Relaxed structures: amorphous Fe61B24Si15

A learned potential made each cell by melting and quenching, and DFT then relaxed it at 0 K.

A cell of the glass, with its volume free (24 B, 61 Fe and 15 Si atoms), relaxed in r2SCAN:
100
Lattice="10.0678 0 0 0 10.0678 0 0 0 10.0678" pbc="T T T"
Fe 0.626 1.364 0.001
Fe 5.225 8.786 0.302
Fe 5.181 1.738 0.378
Fe 0.045 7.796 0.501
Fe 3.135 0.263 0.635
Fe 4.691 6.248 0.588
Fe 7.533 8.012 0.773
Si 6.95 0.319 1.127
Fe 0.281 5.453 1.335
Si 8.425 4.014 1.433
B 3.758 4.32 1.601
Si 9.052 1.681 1.703
Fe 5.844 3.689 1.691
B 1.963 4.372 1.825
Fe 2.379 6.618 1.824
Si 1.444 8.999 1.796
B 8.875 6.956 1.917
Fe 7.012 5.841 1.989
B 5.889 7.599 2.05
Fe 1.394 1.375 2.338
Fe 9.141 9.37 2.293
B 4.202 2.676 2.355
Fe 4.949 0.43 2.509
Fe 4.047 8.225 2.484
Fe 0.282 3.511 2.791
B 2.907 9.919 2.894
Fe 4.773 5.853 2.996
B 1.288 5.399 3.153
Fe 0.345 7.348 3.298
Fe 7.257 0.435 3.506
Fe 2.936 4.015 3.537
Fe 8.985 5.416 3.517
B 5.763 8.804 3.503
Fe 7.653 3.395 3.647
Fe 7.519 7.613 3.58
B 2.235 8.269 3.571
Si 5.702 2.281 3.78
Fe 3.331 1.566 3.854
Fe 9.419 1.401 3.975
Fe 2.812 6.511 4.349
Fe 1.234 9.965 4.287
Si 1.342 2.537 4.635
Si 6.491 5.367 4.602
B 9.423 3.43 4.697
Fe 8.997 9.064 4.869
Fe 3.629 9.196 4.864
Fe 0.805 5.033 5.07
Fe 5.212 7.335 5.111
B 9.32 6.837 5.175
Si 6.745 9.267 5.399
Fe 5.143 0.914 5.638
Si 3.833 2.983 5.627
Fe 1.152 7.845 5.557
Fe 4.207 5.217 5.74
Fe 8.124 1.679 5.913
Fe 8.334 4.709 5.853
Fe 6.169 3.16 6.019
Fe 2.363 1.419 6.341
Fe 7.465 7.17 6.338
B 2.071 9.455 6.405
Fe 0.209 0.364 6.469
Fe 0.12 3.062 6.609
B 9.419 7.963 6.597
Si 2.118 6.053 6.722
B 3.71 9.989 6.943
Fe 3.311 7.958 7.127
Fe 6.126 5.205 7.199
Fe 9.857 5.913 7.187
B 5.203 7.034 7.205
Fe 8.202 9.533 7.341
B 4.563 3.846 7.441
Fe 5.622 9.063 7.444
Fe 2.412 3.802 7.489
B 7.917 5.746 7.895
Fe 6.784 1.266 7.988
Fe 4.372 1.718 7.973
B 1.196 1.996 8.014
Fe 8.057 3.675 7.959
Fe 0.865 8.256 8.026
Si 9.157 1.618 8.223
B 6.016 3.182 8.24
Fe 3.845 5.768 8.29
Fe 2.163 0.194 8.416
Si 8.712 7.658 8.619
B 3.955 9.377 8.729
B 4.526 7.63 8.804
Fe 6.472 6.978 8.904
B 5.421 0.254 9.099
B 6.943 9.195 9.11
Fe 0.313 3.762 9.176
Si 0.957 6.182 9.19
Fe 4.492 3.846 9.54
Si 2.611 2.462 9.616
Si 6.598 4.731 9.743
Fe 8.668 5.685 9.824
Fe 2.685 7.903 9.804
B 1.033 9.421 9.842
Fe 8.874 9.901 9.773
Fe 7.663 2.402 10.009
Fe 2.449 4.814 10.058

A cell of the glass, with its volume free (24 B, 61 Fe and 15 Si atoms), relaxed in r2SCAN:
100
Lattice="10.0468 0 0 0 10.0468 0 0 0 10.0468" pbc="T T T"
B 0.812 6.989 0.045
Fe 4.164 2.679 0.059
Fe 1.714 1.857 0.234
B 6.134 0.028 0.612
Fe 8.48 4.377 0.698
Fe 1.771 8.803 0.715
Si 0.036 0.45 0.897
Fe 3.888 0.095 1.052
B 7.191 6.03 1.109
Fe 9.203 6.595 1.22
Fe 7.034 8.218 1.152
Fe 6.147 4.163 1.323
B 7.678 2.597 1.359
Si 4.08 5.133 1.392
Si 4.082 7.691 1.364
Fe 2.138 4.062 1.543
Fe 7.881 0.57 1.608
Fe 5.708 1.75 1.665
Fe 1.723 6.569 1.953
Si 3.281 2.272 2.114
Fe 9.727 2.573 2.155
Si 0.184 4.843 2.397
Si 9.103 8.764 2.456
Fe 1.687 0.499 2.585
Fe 5.785 6.588 2.654
B 1.117 8.39 2.743
Fe 5.657 9.386 2.739
B 7.843 6.995 2.766
Fe 7.866 4.938 2.911
B 5.25 2.991 3.21
Fe 3.125 8.731 3.228
Fe 7.335 2.584 3.436
Fe 3.501 6.107 3.483
Fe 4.255 1.112 3.672
Fe 9.815 6.84 3.726
Fe 9.164 0.899 3.887
B 1.816 7.352 4.012
Fe 1.468 2.373 4.138
Fe 3.503 3.702 4.152
Fe 7.534 8.534 4.202
Fe 9.46 4.133 4.447
Fe 5.602 4.779 4.354
B 2.522 0.294 4.605
Fe 0.659 9.224 4.598
Si 1.57 4.927 4.82
Si 6.901 0.554 4.925
Si 5.306 7.27 4.878
B 7.44 4.009 5.035
Fe 7.559 6.175 4.967
B 3.225 7.67 5.112
Fe 5.676 2.45 5.224
Fe 4.504 9.389 5.203
B 9.834 5.852 5.523
Si 3.452 1.77 5.728
Fe 3.543 5.696 5.849
Fe 8.538 2.416 5.904
B 0.487 3.254 5.889
Fe 1.41 7.138 6.024
Fe 9.077 7.633 6.096
Fe 0.903 1.148 6.229
B 4.434 3.878 6.188
Fe 8.72 9.993 6.403
Si 2.511 9.318 6.514
Fe 2.389 3.473 6.667
Fe 6.707 8.484 6.73
B 0.472 8.997 6.717
Fe 8.576 4.776 6.759
Fe 5.797 6.049 6.882
Fe 6.377 3.733 7.059
B 7.711 6.592 7.192
Fe 6.791 1.306 7.278
Si 4.942 9.996 7.331
Fe 3.93 7.598 7.494
Si 1.905 5.637 7.644
B 8.931 1.461 7.804
Fe 4.467 2.268 7.791
Fe 0.376 3.025 7.93
B 8.172 3.034 7.981
B 9.317 8.64 7.956
B 2.131 1.844 8.051
Fe 4.18 4.884 8.106
Fe 9.565 6.417 8.404
Fe 1.526 8.047 8.408
Fe 0.501 0.321 8.509
Fe 3.155 0.207 8.739
B 9.094 4.317 8.799
Fe 7.159 5.143 8.868
Si 7.405 7.55 8.976
Fe 7.813 9.988 9.01
Si 2.446 3.76 9.094
Fe 5.38 8.787 9.286
B 5.151 0.893 9.428
B 5.491 4.055 9.365
Fe 6.735 2.377 9.491
B 3.405 8.301 9.514
Fe 9.119 2.248 9.805
Fe 2.777 6.306 9.762
Fe 5.42 6.409 9.907
Fe 0.65 4.905 9.973
Fe 9.41 8.509 9.973

A cell of the glass, with its volume free (24 B, 61 Fe and 15 Si atoms), relaxed in r2SCAN:
100
Lattice="10.0929 0 0 0 10.0929 0 0 0 10.0929" pbc="T T T"
Si 1.112 5.131 0.049
Fe 2.666 9.817 0.098
Fe 3.367 5.222 0.258
B 5.425 5.945 0.491
Fe 8.392 8.371 0.913
B 4.995 4.18 1.028
Fe 5.885 2.181 1.098
B 9.597 2.436 1.07
B 8.398 6.335 1.088
Fe 9.271 4.501 1.215
Fe 4.089 7.89 1.197
Fe 8.315 0.799 1.447
Fe 1.504 3.395 1.449
Fe 6.932 4.769 1.517
Fe 1.122 8.118 1.553
Fe 3.353 1.492 1.704
Fe 6.126 9.751 1.742
B 7.862 2.87 1.808
B 3.497 3.761 1.766
Fe 6.582 7.16 1.828
Fe 0.987 0.753 2.039
B 2.606 9.357 2.232
Fe 4.584 5.724 2.403
B 4.232 9.641 2.62
Si 9.497 9.264 2.787
B 4.994 1.147 2.95
Fe 5.297 3.467 2.972
Fe 9.039 6.686 2.98
Si 2.673 6.958 3.04
Si 0.452 4.725 3.099
Fe 9.395 2.562 3.197
B 7.498 3.727 3.322
Fe 6.931 1.626 3.478
Si 1.94 2.44 3.546
Fe 2.706 4.567 3.544
Si 5.15 7.66 3.657
Fe 7.498 8.608 3.749
Fe 1.27 8.711 3.914
Fe 2.972 0.424 4.004
Fe 6.788 5.727 3.998
B 8.585 0.697 4.084
Fe 5.393 9.779 4.39
Fe 0.486 0.99 4.583
Fe 0.948 6.39 4.644
B 9.604 7.969 4.565
Si 4.629 4.98 4.705
Fe 4.369 2.34 4.792
Fe 8.818 4.656 4.759
Fe 3.283 8.215 5.087
Fe 6.528 3.516 5.184
Fe 0.784 3.537 5.256
Fe 8.54 2.233 5.616
Si 6.381 1.201 5.777
Fe 8.44 6.953 5.781
Fe 9.187 9.589 5.855
Si 6.949 8.821 6.002
Si 3.979 0.186 6.111
Fe 2.392 1.969 6.064
Fe 2.649 4.794 6.07
Si 1.54 9.671 6.087
B 2.038 6.91 6.36
Fe 4.17 6.638 6.542
Fe 0.234 5.557 6.74
B 9.639 3.612 6.823
Fe 5.201 4.464 6.874
Fe 7.748 4.624 7.084
Fe 0.238 1.523 7.156
B 3.492 3.248 7.315
Si 6.482 6.638 7.298
Fe 4.881 1.874 7.431
Fe 0.326 7.971 7.428
Fe 5.232 8.905 7.503
B 6.697 2.897 7.604
Fe 2.794 8.525 7.666
Fe 7.379 0.796 7.836
B 8.488 2.719 7.772
B 8.762 6.369 7.84
B 9.301 9.911 7.978
Fe 1.557 3.463 8.14
Fe 8.097 8.291 8.126
Si 2.811 0.946 8.159
B 3.564 4.71 8.243
Fe 2.024 6.017 8.171
Fe 9.473 4.513 8.748
Fe 4.552 6.618 8.828
B 5.997 2.036 9.067
Fe 5.601 4.223 9.172
Fe 9.321 1.485 9.318
B 4.096 8.573 9.282
Fe 7.363 6.013 9.487
B 8.25 9.827 9.511
Fe 4.892 0.363 9.605
Fe 9.788 6.849 9.637
Fe 3.698 2.768 9.73
Fe 7.709 3.122 9.742
Si 2.14 7.552 9.733
Fe 6.187 8.267 9.696
Fe 0.275 9.379 9.736
B 6.946 0.806 9.955
Si 1.383 1.685 9.957

A cell of the glass, with its volume free (24 B, 61 Fe and 15 Si atoms), relaxed in r2SCAN:
100
Lattice="10.05 0 0 0 10.05 0 0 0 10.05" pbc="T T T"
Si 9.447 5.462 0.047
Fe 5.105 3.602 0.119
Fe 1.092 10.027 0.124
Si 7.326 3.162 0.329
Fe 5.52 8.905 0.409
Fe 3.034 2.097 0.453
B 7.306 0.069 0.726
Si 3.344 9.901 0.694
B 3.069 4.252 0.787
Si 7.684 7.729 0.881
Si 3.869 7.414 1.024
Fe 1.872 6.073 1.146
Fe 5.359 1.17 1.333
Fe 9.365 3.462 1.351
Fe 7.43 5.391 1.389
Fe 9.268 9.345 1.459
B 10.012 1.354 1.766
Fe 4.699 5.36 1.806
B 3.94 3.289 1.902
Fe 1.495 2.956 2.003
Fe 9.618 6.741 2.028
Si 1.4 8.32 1.978
Fe 7.865 1.585 2.252
Fe 5.978 3.223 2.37
Fe 6.95 9.413 2.563
Fe 1.747 0.463 2.685
Fe 4.154 9.013 2.693
B 8.177 4.063 2.993
Fe 2.633 4.704 3.047
Fe 5.999 7.158 3.034
B 6.494 5.045 3.131
B 8.347 7.924 3.067
B 1.385 6.533 3.214
Fe 0.244 4.771 3.445
Si 3.484 6.856 3.405
Fe 3.418 2.25 3.55
Fe 5.555 1.221 3.846
Fe 9.686 2.287 3.768
Fe 9.64 9.771 3.769
B 1.577 3.208 4.125
Fe 8.101 5.948 4.061
B 5.584 9.158 4.073
Fe 4.714 4.975 4.241
Fe 2.012 8.461 4.348
Si 7.667 0.872 4.541
Fe 6.91 3.455 4.521
Fe 9.954 7.374 4.514
Si 3.628 0.075 4.623
B 8.832 4.05 4.747
Fe 7.348 8.365 4.797
B 4.878 2.953 4.86
Fe 1.629 1.266 5.159
Fe 1.79 5.806 5.212
Fe 4.551 7.778 5.345
B 9.632 1.047 5.533
B 9.684 5.503 5.533
Si 6.356 6.191 5.477
Fe 2.983 3.731 5.624
B 6.063 2.117 5.846
Fe 0.407 3.465 5.955
Fe 5.662 9.909 6.006
Fe 0.357 9.266 6.161
Fe 8.288 2.371 6.274
Fe 4.023 1.681 6.411
Fe 5.367 4.236 6.472
Fe 7.948 4.726 6.513
Fe 8.505 7.163 6.623
B 6.429 8.066 6.631
Fe 8.149 9.783 6.575
Fe 2.891 9.222 6.69
B 2.045 2.348 6.912
B 6.745 1.207 7.077
Si 3.282 5.776 7.059
Fe 1.283 7.33 7.068
Fe 0.232 1.203 7.598
Fe 5.386 6.498 7.619
Fe 0.073 5.375 7.709
B 1.154 3.405 7.906
B 8.185 1.331 8.046
Si 4.874 8.912 7.987
Fe 6.492 2.96 8.15
Fe 3.457 3.417 8.218
B 1.186 9.206 8.182
Fe 2.547 0.844 8.348
Fe 9.096 3.322 8.511
B 5.223 4.679 8.468
B 8.929 6.95 8.638
Fe 7.077 7.912 8.586
B 1.886 6.168 8.718
Fe 9.122 9.132 8.722
Fe 6.651 0.249 8.847
Fe 7.446 5.237 8.758
Si 4.739 1.488 9.025
Fe 2.873 8.143 9.044
Fe 3.658 5.629 9.415
Fe 1.4 4.364 9.635
Fe 0.581 7.577 9.715
Si 0.804 2.207 9.802
Fe 8.753 1.245 9.984
Si 5.8 6.403 10.013
